Relaxed structures: I41md NbP(101) on P-4m2 InGaAs2(100) [zincblende (110)]

5 cells of NbP(101) on 4 of InGaAs2(100), with [1-5-1] along [021]; the film is strained by −0.1% and −0.9% in the plane and +0.6% along its normal. The learned potential PET-MAD placed the film on the substrate, for up to three pairs of terminations. DFT then relaxed up to 6 Å on each side of the interface, with the rest of the substrate held and the rest of the film rigid, and the same atoms of each slab alone.

The strained slab of I41md NbP(101) alone (40 Nb and 40 P atoms), relaxed in r2SCAN+rVV10:
80
Lattice="8.2574 5.929 0 -8.2574 5.929 0 0 0 25.6" pbc="T T F"
P -5.729 4.133 6.824
P -2.426 4.133 6.824
P 0.877 4.133 6.824
P 4.18 4.133 6.824
P -0.774 10.062 6.824
Nb -0.774 2.364 7.343
Nb 2.529 2.364 7.343
Nb -2.426 8.293 7.343
Nb 0.877 8.293 7.343
Nb 4.18 8.293 7.343
Nb -7.38 5.506 8.09
Nb -4.077 5.506 8.09
Nb -0.774 5.506 8.09
Nb 2.529 5.506 8.09
Nb 5.832 5.506 8.09
P -2.426 1.874 9.122
P 0.877 1.874 9.122
P -4.077 7.803 9.122
P -0.774 7.803 9.122
P 2.529 7.803 9.122
P -5.729 5.091 9.956
P -2.426 5.091 9.956
P 0.877 5.091 9.956
P 4.18 5.091 9.956
P -0.774 11.02 9.956
Nb -4.077 3.254 10.471
Nb -0.774 3.253 10.471
Nb 2.529 3.253 10.471
Nb -2.426 9.183 10.471
Nb 0.877 9.183 10.471
Nb -7.38 6.471 11.273
Nb -4.077 6.471 11.273
Nb -0.774 6.471 11.273
Nb 2.529 6.47 11.273
Nb 5.832 6.471 11.273
P -2.426 2.826 12.355
P 0.877 2.826 12.355
P -4.077 8.755 12.355
P -0.775 8.755 12.355
P 2.528 8.755 12.355
P -5.729 6.029 13.153
P -2.426 6.029 13.153
P 0.877 6.029 13.153
P 4.18 6.029 13.153
P 7.483 6.03 13.153
Nb -4.076 4.206 13.685
Nb -0.773 4.206 13.685
Nb 2.53 4.206 13.685
Nb 5.832 4.206 13.685
Nb 0.878 10.135 13.685
Nb 0.878 1.468 14.496
Nb -4.076 7.397 14.496
Nb -0.773 7.397 14.496
Nb 2.53 7.397 14.496
Nb 5.833 7.397 14.496
P -2.426 3.778 15.539
P 0.877 3.778 15.539
P 4.18 3.778 15.539
P -0.775 9.707 15.539
P 2.528 9.707 15.539
P -0.773 1.034 16.412
P -5.728 6.963 16.412
P -2.425 6.963 16.412
P 0.878 6.963 16.412
P 4.181 6.963 16.412
Nb -4.076 5.1 16.927
Nb -0.773 5.1 16.927
Nb 2.53 5.1 16.927
Nb 5.833 5.1 16.927
Nb 0.879 11.029 16.927
Nb -2.422 2.49 17.575
Nb 0.881 2.49 17.575
Nb -4.074 8.419 17.575
Nb -0.771 8.419 17.575
Nb 2.532 8.419 17.575
P -5.737 4.561 18.789
P -2.434 4.561 18.789
P 0.869 4.561 18.789
P 4.172 4.561 18.789
P -0.783 10.49 18.789

The interface (48 As, 24 Ga, 24 In, 40 Nb and 40 P atoms), relaxed in r2SCAN+rVV10:
176
Lattice="8.2574 5.929 0 -8.2574 5.929 0 0 0 50.4" pbc="T T F"
As -0.004 1.472 6.821
As -4.132 7.401 6.821
As -0.004 7.401 6.821
As 4.125 7.401 6.821
Ga -2.068 2.571 7.589
Ga 2.061 2.571 7.589
Ga -2.068 8.5 7.589
Ga 2.061 8.5 7.589
In 0.001 0.029 9.055
In -4.128 5.958 9.055
In 0.001 5.958 9.055
In 4.13 5.958 9.055
As -2.065 4.346 9.25
As 2.063 4.346 9.25
As -2.065 10.274 9.25
As 2.063 10.274 9.25
As 0.002 1.565 11.226
As -4.127 7.494 11.226
As 0.002 7.494 11.226
As 4.131 7.494 11.226
Ga -2.063 2.944 11.292
Ga 2.066 2.944 11.292
Ga -2.063 8.873 11.292
Ga 2.066 8.873 11.292
In 0 0 13.327
As -2.064 4.327 13.327
As 2.064 4.327 13.327
In -4.129 5.929 13.327
In 0 5.929 13.327
In 4.129 5.929 13.327
As -2.064 10.256 13.327
As 2.064 10.256 13.327
As 0 1.602 15.392
Ga -2.064 2.965 15.392
Ga 2.064 2.965 15.392
As -4.129 7.531 15.392
As 0 7.531 15.392
As 4.129 7.531 15.392
Ga -2.064 8.893 15.392
Ga 2.064 8.893 15.392
In 0 0 17.456
As -2.064 4.327 17.456
As 2.064 4.327 17.456
In -4.129 5.929 17.456
In 0 5.929 17.456
In 4.129 5.929 17.456
As -2.064 10.256 17.456
As 2.064 10.256 17.456
As 0 1.602 19.52
Ga -2.064 2.965 19.52
Ga 2.064 2.965 19.52
As -4.129 7.531 19.52
As 0 7.531 19.52
As 4.129 7.531 19.52
Ga -2.064 8.893 19.52
Ga 2.064 8.893 19.52
In 0 0 21.585
As -2.064 4.327 21.585
As 2.064 4.327 21.585
In -4.129 5.929 21.585
In 0 5.929 21.585
In 4.129 5.929 21.585
As -2.064 10.256 21.585
As 2.064 10.256 21.585
As 0 1.602 23.649
Ga -2.064 2.965 23.649
Ga 2.064 2.965 23.649
As -4.129 7.531 23.649
As 0 7.531 23.649
As 4.129 7.531 23.649
Ga -2.064 8.893 23.649
Ga 2.064 8.893 23.649
As -2.06 4.374 25.639
As 2.065 10.316 25.621
As 2.035 4.319 25.739
In 4.134 5.853 25.66
In -0.008 5.966 25.75
As -2.027 10.25 25.734
In 0.01 0.048 25.761
In -4.123 5.986 25.781
Ga -2.004 2.956 27.619
As 4.142 7.616 27.579
Ga 2.031 8.877 27.576
Ga 2.1 2.999 27.841
As -0.031 7.557 27.845
Ga -2.105 8.94 27.839
As 0.04 1.604 27.884
As -4.127 7.552 27.898
As -2.06 4.379 29.548
As 2.103 10.274 29.503
In 4.123 6.292 29.759
As 2.211 4.479 29.902
As 6.033 4.485 29.898
In -8.177 5.947 30.027
In -4.129 5.93 30.004
In -0.039 6.007 29.989
P 2.44 1.755 31.621
P -2.503 7.695 31.626
P -0.849 1.93 31.712
P 0.783 7.875 31.717
P 4.091 7.908 31.721
Nb 4.099 3.622 31.965
Nb 0.854 3.68 32.106
Nb -2.477 3.762 32.075
Nb -0.924 9.62 32.123
Nb 2.411 9.713 32.055
Nb 2.444 6.484 32.933
Nb 5.746 6.488 32.938
Nb -7.488 6.448 32.963
Nb -4.159 6.425 32.965
Nb -0.836 6.455 32.959
P -4.166 4.128 33.929
P -0.851 4.147 33.921
P 2.48 4.137 33.885
P 5.708 4.142 33.892
P 0.789 10.074 33.927
P -0.875 0.944 34.806
P -5.815 6.86 34.805
P -2.507 6.86 34.805
P 0.81 6.872 34.803
P 4.093 6.878 34.785
Nb -2.511 2.774 35.3
Nb 0.8 2.778 35.285
Nb -4.162 8.697 35.286
Nb -0.864 8.706 35.287
Nb 2.445 8.702 35.301
Nb -7.472 5.482 36.095
Nb -4.161 5.482 36.099
Nb -0.85 5.481 36.093
Nb 2.453 5.472 36.085
Nb 5.737 5.474 36.087
P -4.162 3.193 37.173
P -0.859 3.193 37.173
P 2.444 3.193 37.173
P -2.51 9.122 37.173
P 0.793 9.122 37.173
P -5.813 5.918 37.971
P -2.51 5.918 37.971
P 0.793 5.918 37.971
P 4.096 5.918 37.971
P 7.398 5.918 37.971
Nb -2.509 1.813 38.503
Nb 0.794 1.813 38.503
Nb -4.161 7.742 38.503
Nb -0.858 7.742 38.503
Nb 2.445 7.742 38.503
Nb -4.161 4.551 39.315
Nb -0.858 4.551 39.315
Nb 2.445 4.551 39.315
Nb 5.748 4.551 39.315
Nb 0.794 10.48 39.315
P -0.859 2.241 40.358
P 2.444 2.241 40.358
P -2.511 8.17 40.358
P 0.792 8.17 40.358
P 4.095 8.17 40.358
P -5.812 4.986 41.23
P -2.509 4.986 41.23
P 0.794 4.986 41.23
P 4.097 4.986 41.23
P -0.858 10.915 41.23
Nb 0.794 0.919 41.745
Nb -4.16 6.848 41.745
Nb -0.857 6.848 41.745
Nb 2.446 6.848 41.745
Nb 5.749 6.848 41.745
Nb -4.158 3.529 42.394
Nb -0.855 3.529 42.394
Nb 2.448 3.529 42.394
Nb -2.507 9.458 42.394
Nb 0.796 9.458 42.394
P -0.867 1.458 43.607
P -5.822 7.387 43.607
P -2.519 7.387 43.607
P 0.784 7.387 43.607
P 4.087 7.387 43.607

The interface (48 As, 24 Ga, 24 In, 40 Nb and 40 P atoms), relaxed in r2SCAN+rVV10:
176
Lattice="8.2574 5.929 0 -8.2574 5.929 0 0 0 50.4" pbc="T T F"
As -0.004 1.472 7.04
As -4.132 7.401 7.04
As -0.004 7.401 7.04
As 4.125 7.401 7.04
Ga -2.068 2.571 7.809
Ga 2.061 2.571 7.809
Ga -2.068 8.5 7.809
Ga 2.061 8.5 7.809
In 0.001 0.029 9.275
In -4.128 5.958 9.275
In 0.001 5.958 9.275
In 4.13 5.958 9.275
As -2.065 4.346 9.47
As 2.063 4.346 9.47
As -2.065 10.274 9.47
As 2.063 10.274 9.47
As 0.002 1.565 11.446
As -4.127 7.494 11.446
As 0.002 7.494 11.446
As 4.131 7.494 11.446
Ga -2.063 2.944 11.511
Ga 2.066 2.944 11.511
Ga -2.063 8.873 11.511
Ga 2.066 8.873 11.511
In 0 0 13.547
As -2.064 4.327 13.547
As 2.064 4.327 13.547
In -4.129 5.929 13.547
In 0 5.929 13.547
In 4.129 5.929 13.547
As -2.064 10.256 13.547
As 2.064 10.256 13.547
As 0 1.602 15.611
Ga -2.064 2.965 15.611
Ga 2.064 2.965 15.611
As -4.129 7.531 15.611
As 0 7.531 15.611
As 4.129 7.531 15.611
Ga -2.064 8.893 15.611
Ga 2.064 8.893 15.611
In 0 0 17.675
As -2.064 4.327 17.675
As 2.064 4.327 17.675
In -4.129 5.929 17.675
In 0 5.929 17.675
In 4.129 5.929 17.675
As -2.064 10.256 17.675
As 2.064 10.256 17.675
As 0 1.602 19.74
Ga -2.064 2.965 19.74
Ga 2.064 2.965 19.74
As -4.129 7.531 19.74
As 0 7.531 19.74
As 4.129 7.531 19.74
Ga -2.064 8.893 19.74
Ga 2.064 8.893 19.74
In 0 0 21.804
As -2.064 4.327 21.804
As 2.064 4.327 21.804
In -4.129 5.929 21.804
In 0 5.929 21.804
In 4.129 5.929 21.804
As -2.064 10.256 21.804
As 2.064 10.256 21.804
As 0 1.602 23.868
Ga -2.064 2.965 23.868
Ga 2.064 2.965 23.868
As -4.129 7.531 23.868
As 0 7.531 23.868
As 4.129 7.531 23.868
Ga -2.064 8.893 23.868
Ga 2.064 8.893 23.868
As 2.103 4.319 25.918
As -2.07 4.383 25.863
In 0.031 5.915 25.946
In 8.222 5.915 25.946
As -2.107 10.248 25.918
As 2.065 10.312 25.864
In -4.131 5.975 25.98
In 4.126 5.99 25.998
Ga 2.145 2.843 27.894
Ga -2.006 3.056 27.902
Ga -2.152 8.773 27.894
Ga 1.999 8.985 27.903
As -0.021 1.649 27.975
As 0.014 7.578 27.974
As 4.125 7.706 28.026
As -4.132 7.337 28.216
As 2.143 4.438 29.731
As 6.102 4.438 29.731
As -1.798 4.521 29.86
As 1.785 10.45 29.86
In 4.122 6.107 30.06
In -0.211 0.25 30.152
In 0.199 6.178 30.152
In -4.135 5.728 30.553
P -1.018 3.504 31.804
P 2.415 3.507 31.79
P -2.43 9.436 31.79
P 1.003 9.434 31.804
P -4.136 3.34 31.873
P 4.121 6.14 32.609
P 0.797 6.179 32.648
P 7.444 6.179 32.649
P -5.798 6.236 32.701
P -2.476 6.236 32.701
Nb -4.136 8.063 33.046
Nb 0.78 2.13 33.053
Nb -0.796 8.059 33.053
Nb -2.511 2.077 33.192
Nb 2.495 8.006 33.192
Nb -4.137 4.802 33.946
Nb -0.862 4.805 33.934
Nb 2.457 4.8 33.902
Nb 5.785 4.8 33.902
Nb 0.846 10.734 33.934
P -0.829 2.533 35.01
P 2.462 2.531 34.97
P -2.478 8.46 34.97
P 0.813 8.462 35.009
P 4.121 8.464 35.04
P -5.78 5.261 35.823
P -2.493 5.261 35.823
P 0.814 5.257 35.804
P 4.121 5.257 35.797
P -0.83 11.186 35.804
Nb 0.823 1.162 36.324
Nb -4.137 7.103 36.321
Nb -0.839 7.091 36.324
Nb 2.463 7.085 36.337
Nb 5.778 7.085 36.337
Nb -4.137 3.882 37.138
Nb -0.834 3.882 37.138
Nb 2.469 3.882 37.138
Nb -2.485 9.811 37.138
Nb 0.817 9.811 37.138
P -0.834 1.588 38.215
P -5.788 7.517 38.215
P -2.485 7.517 38.215
P 0.818 7.517 38.215
P 4.121 7.517 38.215
P -5.789 4.256 39.024
P -2.486 4.256 39.024
P 0.817 4.256 39.024
P 4.12 4.256 39.024
P -0.834 10.185 39.024
Nb -7.439 6.103 39.506
Nb -4.136 6.103 39.506
Nb -0.833 6.103 39.506
Nb 2.47 6.103 39.506
Nb 5.773 6.102 39.506
Nb -0.833 2.923 40.404
Nb 2.47 2.923 40.404
Nb -2.484 8.852 40.404
Nb 0.819 8.852 40.404
Nb 4.122 8.852 40.404
P -5.787 6.511 41.319
P -2.484 6.511 41.319
P 0.819 6.511 41.319
P 4.122 6.511 41.319
P 7.425 6.511 41.319
P -2.484 3.372 42.401
P 0.819 3.372 42.401
P 4.122 3.372 42.401
P -0.833 9.3 42.401
P 2.471 9.3 42.401
Nb -4.134 5.283 42.689
Nb -0.831 5.283 42.689
Nb 2.472 5.283 42.689
Nb 5.774 5.283 42.689
Nb 0.82 11.212 42.689
Nb -0.833 1.769 43.37
Nb -5.787 7.698 43.37
Nb -2.484 7.698 43.37
Nb 0.819 7.698 43.37
Nb 4.122 7.698 43.37

The strained slab of I41md NbP(101) alone (40 Nb and 40 P atoms), relaxed in r2SCAN+rVV10:
80
Lattice="8.2574 5.929 0 -8.2574 5.929 0 0 0 25.6" pbc="T T F"
P -4.14 3.564 7.045
P -0.837 3.564 7.045
P 2.466 3.565 7.045
P -2.489 9.494 7.045
P 0.814 9.493 7.045
P -5.792 6.204 7.811
P -2.489 6.204 7.811
P 0.814 6.203 7.811
P 4.117 6.203 7.811
P 7.42 6.203 7.811
Nb -2.489 2.129 8.283
Nb 0.814 2.129 8.283
Nb -4.14 8.058 8.283
Nb -0.837 8.058 8.283
Nb 2.466 8.058 8.283
Nb -4.14 4.846 9.091
Nb -0.837 4.846 9.091
Nb 2.466 4.846 9.092
Nb 5.769 4.845 9.091
Nb 0.814 10.774 9.091
P -0.837 2.54 10.19
P 2.466 2.54 10.19
P -2.489 8.469 10.19
P 0.814 8.469 10.19
P 4.117 8.469 10.19
P -5.792 5.255 11.028
P -2.489 5.255 11.028
P 0.814 5.255 11.028
P 4.117 5.255 11.028
P -0.837 11.184 11.028
Nb 0.814 1.165 11.544
Nb -4.14 7.094 11.544
Nb -0.837 7.094 11.544
Nb 2.466 7.094 11.544
Nb 5.769 7.094 11.544
Nb -4.14 3.883 12.351
Nb -0.837 3.883 12.351
Nb 2.466 3.883 12.351
Nb -2.489 9.812 12.351
Nb 0.814 9.812 12.351
P -0.837 1.589 13.428
P -5.791 7.518 13.428
P -2.489 7.518 13.428
P 0.815 7.518 13.428
P 4.117 7.518 13.428
P -5.792 4.257 14.237
P -2.489 4.257 14.237
P 0.814 4.257 14.237
P 4.117 4.257 14.237
P -0.837 10.186 14.237
Nb -7.442 6.104 14.719
Nb -4.139 6.104 14.719
Nb -0.836 6.104 14.719
Nb 2.467 6.104 14.719
Nb 5.77 6.104 14.719
Nb -0.836 2.924 15.617
Nb 2.467 2.924 15.617
Nb -2.488 8.853 15.617
Nb 0.815 8.853 15.617
Nb 4.118 8.853 15.617
P -5.79 6.512 16.532
P -2.487 6.512 16.532
P 0.816 6.512 16.532
P 4.119 6.512 16.532
P 7.422 6.512 16.532
P -2.487 3.373 17.614
P 0.816 3.373 17.614
P 4.119 3.373 17.614
P -0.836 9.302 17.614
P 2.467 9.302 17.614
Nb -4.138 5.285 17.902
Nb -0.835 5.285 17.902
Nb 2.468 5.285 17.902
Nb 5.771 5.285 17.902
Nb 0.817 11.213 17.902
Nb -0.836 1.77 18.583
Nb -5.79 7.699 18.583
Nb -2.487 7.699 18.583
Nb 0.816 7.699 18.583
Nb 4.119 7.699 18.583
